Relaxed structures: P63mc CdS(0001)A on R-3m Bi2Te2S(0001)

4 cells of CdS(0001)A on 4 of Bi2Te2S(0001), with [1-210] along [1-210]; the film is strained by +2.6% and +2.6% in the plane and −2.6% along its normal. The learned potential PET-MAD placed the film on the substrate, for up to three pairs of terminations. DFT then relaxed up to 6 Å on each side of the interface, with the rest of the substrate held and the rest of the film rigid, and the same atoms of each slab alone.

The interface (24 Bi, 28 Cd, 40 S and 24 Te atoms), relaxed in r2SCAN+rVV10:
116
Lattice="8.5184 0 0 -4.2592 7.3771 0 0 0 64.8" pbc="T T F"
Te 0.006 0.003 6.769
Te 4.265 0.003 6.769
Te -2.124 3.692 6.769
Te 2.136 3.692 6.769
Bi 2.135 1.235 8.541
Bi 6.394 1.235 8.541
Bi 0.005 4.924 8.541
Bi 4.264 4.924 8.541
S 0.005 2.462 10.283
S 4.264 2.462 10.283
S -2.125 6.15 10.283
S 2.134 6.15 10.283
Bi 0 0 12.007
Bi 4.259 0 12.007
Bi -2.13 3.689 12.007
Bi 2.13 3.689 12.007
Te 2.13 1.23 13.784
Te 6.389 1.23 13.784
Te 0 4.918 13.784
Te 4.259 4.918 13.784
Te 0 2.459 16.964
Te 4.259 2.459 16.964
Te -2.13 6.148 16.964
Te 2.13 6.148 16.964
Bi 0 0 18.741
Bi 4.259 0 18.741
Bi -2.13 3.689 18.741
Bi 2.13 3.689 18.741
S 2.13 1.23 20.471
S 6.389 1.23 20.471
S 0 4.918 20.471
S 4.259 4.918 20.471
Bi 0 2.459 22.201
Bi 4.259 2.459 22.201
Bi -2.13 6.148 22.201
Bi 2.13 6.148 22.201
Te 0 0 23.978
Te 4.259 0 23.978
Te -2.13 3.689 23.978
Te 2.13 3.689 23.978
Te 2.13 1.23 27.157
Te 6.389 1.23 27.157
Te 0 4.918 27.157
Te 4.259 4.918 27.157
Bi 0 2.459 28.935
Bi 4.259 2.459 28.935
Bi -2.13 6.148 28.935
Bi 2.13 6.148 28.935
S 4.254 0.001 30.671
S 8.515 0.001 30.652
S 2.126 3.689 30.674
S 6.385 3.691 30.671
Bi 6.346 1.249 32.406
Bi 2.169 1.251 32.407
Bi -0.004 4.914 32.373
Bi 4.256 4.866 32.406
Te -0.008 2.459 34.137
Te -2.139 6.149 34.136
Te 2.122 6.149 34.136
Te 4.253 2.459 34.254
Cd 0.004 2.609 37.296
Cd -2.009 6.092 37.298
Cd 2.015 6.092 37.298
S 4.262 0.156 37.418
S 2.262 3.626 37.415
S 6.267 3.63 37.417
S 0.004 0.012 37.476
Cd 4.27 0.06 39.94
Cd 2.189 3.667 39.936
Cd 6.353 3.668 39.939
Cd 0.01 0.008 40.047
S 0.009 2.485 40.726
S -2.106 6.146 40.726
S 2.124 6.146 40.726
S 4.269 2.466 40.781
Cd 0.004 2.469 43.278
Cd 4.263 2.469 43.278
Cd -2.126 6.158 43.278
Cd 2.134 6.158 43.278
S 0.004 0.01 44.014
S 4.263 0.01 44.014
S -2.125 3.699 44.014
S 2.134 3.699 44.014
Cd 0.005 0.011 46.571
Cd 4.264 0.011 46.571
Cd -2.125 3.699 46.571
Cd 2.135 3.699 46.571
S 0.005 2.47 47.307
S 4.264 2.47 47.307
S -2.124 6.158 47.307
S 2.135 6.158 47.307
Cd 0.004 2.469 49.864
Cd 4.263 2.469 49.864
Cd -2.126 6.158 49.864
Cd 2.134 6.158 49.864
S 0.004 0.01 50.599
S 4.263 0.01 50.599
S -2.125 3.699 50.599
S 2.134 3.699 50.599
Cd 0.005 0.011 53.156
Cd 4.264 0.011 53.156
Cd -2.125 3.699 53.156
Cd 2.135 3.699 53.156
S 0.012 2.476 53.803
S 4.257 2.474 53.804
S 2.134 6.15 53.802
S -2.123 6.157 54.032
Cd 0.188 2.574 56.314
Cd 4.075 2.567 56.318
Cd 2.14 5.938 56.313
Cd -2.123 6.151 56.63
S 4.362 0.058 57.166
S 8.429 0.065 57.167
S 6.388 3.578 57.175
S 2.132 3.695 57.355
Cd 6.392 1.231 58.048

The strained slab of P63mc CdS(0001)A alone (28 Cd and 28 S atoms), relaxed in r2SCAN+rVV10:
56
Lattice="8.5184 0 0 -4.2592 7.3771 0 0 0 34.56" pbc="T T F"
S 0.019 0.012 7.018
S 4.279 0.155 6.972
Cd 0.006 2.618 6.956
S 2.253 3.634 6.964
S 6.28 3.638 6.96
Cd -1.977 6.088 6.964
Cd 2.023 6.093 6.965
Cd 4.276 0.07 9.495
Cd 2.194 3.664 9.486
Cd 6.341 3.664 9.483
Cd 0.017 0.012 9.605
S 0.008 2.486 10.275
S 4.269 2.469 10.333
S -2.101 6.147 10.277
S 2.133 6.148 10.276
Cd 0.008 2.465 12.834
Cd 4.267 2.465 12.834
Cd -2.122 6.154 12.834
Cd 2.137 6.154 12.834
S 0.008 0.006 13.57
S 4.267 0.006 13.57
S -2.122 3.695 13.57
S 2.137 3.695 13.57
Cd 0.009 0.007 16.127
Cd 4.268 0.007 16.127
Cd -2.121 3.695 16.127
Cd 2.138 3.695 16.127
S 0.009 2.466 16.863
S 4.268 2.466 16.863
S -2.121 6.154 16.863
S 2.138 6.154 16.863
Cd 0.008 2.465 19.419
Cd 4.267 2.465 19.419
Cd -2.122 6.154 19.419
Cd 2.137 6.154 19.419
S 0.008 0.006 20.155
S 4.267 0.006 20.155
S -2.122 3.695 20.155
S 2.137 3.695 20.155
Cd 0.009 0.007 22.712
Cd 4.268 0.007 22.712
Cd -2.121 3.695 22.712
Cd 2.138 3.695 22.712
S 0.016 2.472 23.359
S 4.261 2.47 23.36
S 2.138 6.146 23.358
S -2.12 6.152 23.588
Cd 0.192 2.57 25.87
Cd 4.079 2.563 25.874
Cd 2.143 5.934 25.869
Cd -2.12 6.147 26.185
S 4.365 0.054 26.722
S 8.432 0.061 26.723
S 6.392 3.574 26.731
S 2.135 3.691 26.911
Cd 6.396 1.227 27.604

The strained slab of P63mc CdS(0001)A alone (28 Cd and 28 S atoms), relaxed in r2SCAN+rVV10:
56
Lattice="8.5184 0 0 -4.2592 7.3771 0 0 0 35.84" pbc="T T F"
S 3.495 6.878 6.78
Cd -0.762 1.675 8.226
Cd -3.139 5.791 8.223
Cd 1.612 5.79 8.226
S -0.769 4.421 8.748
Cd 3.499 1.961 9.223
S 1.396 0.749 9.306
S 5.599 0.746 9.311
S 3.494 4.388 9.308
Cd -0.772 4.419 11.379
Cd 1.325 0.71 11.823
Cd 5.651 0.71 11.828
Cd 3.488 4.457 11.825
S -0.769 1.958 12.467
S 3.49 1.958 12.467
S -2.899 5.647 12.467
S 1.36 5.647 12.467
Cd -0.77 1.959 15.024
Cd 3.489 1.959 15.024
Cd -2.9 5.648 15.024
Cd 1.359 5.648 15.024
S 1.36 0.73 15.759
S 5.619 0.73 15.759
S -0.77 4.418 15.759
S 3.489 4.418 15.759
Cd 1.361 0.729 18.316
Cd 5.62 0.729 18.316
Cd -0.769 4.418 18.316
Cd 3.49 4.418 18.316
S -0.769 1.958 19.052
S 3.49 1.958 19.052
S -2.899 5.647 19.052
S 1.36 5.647 19.052
Cd -0.77 1.959 21.609
Cd 3.489 1.959 21.609
Cd -2.9 5.648 21.609
Cd 1.359 5.648 21.609
S 1.36 0.73 22.345
S 5.619 0.73 22.345
S -0.77 4.418 22.345
S 3.489 4.418 22.345
Cd 1.369 0.741 24.897
Cd 5.6 0.742 24.897
Cd -0.777 4.422 24.896
Cd 3.484 4.405 24.896
S -0.775 1.97 25.629
S 3.485 1.963 25.577
S -2.9 5.647 25.63
S 1.348 5.648 25.625
Cd -0.782 1.466 28.119
Cd 3.479 1.962 28.15
Cd -3.339 5.896 28.119
Cd 1.781 5.898 28.114
S 1.394 0.757 29.015
S 5.562 0.757 29.016
S 3.479 4.367 29.02
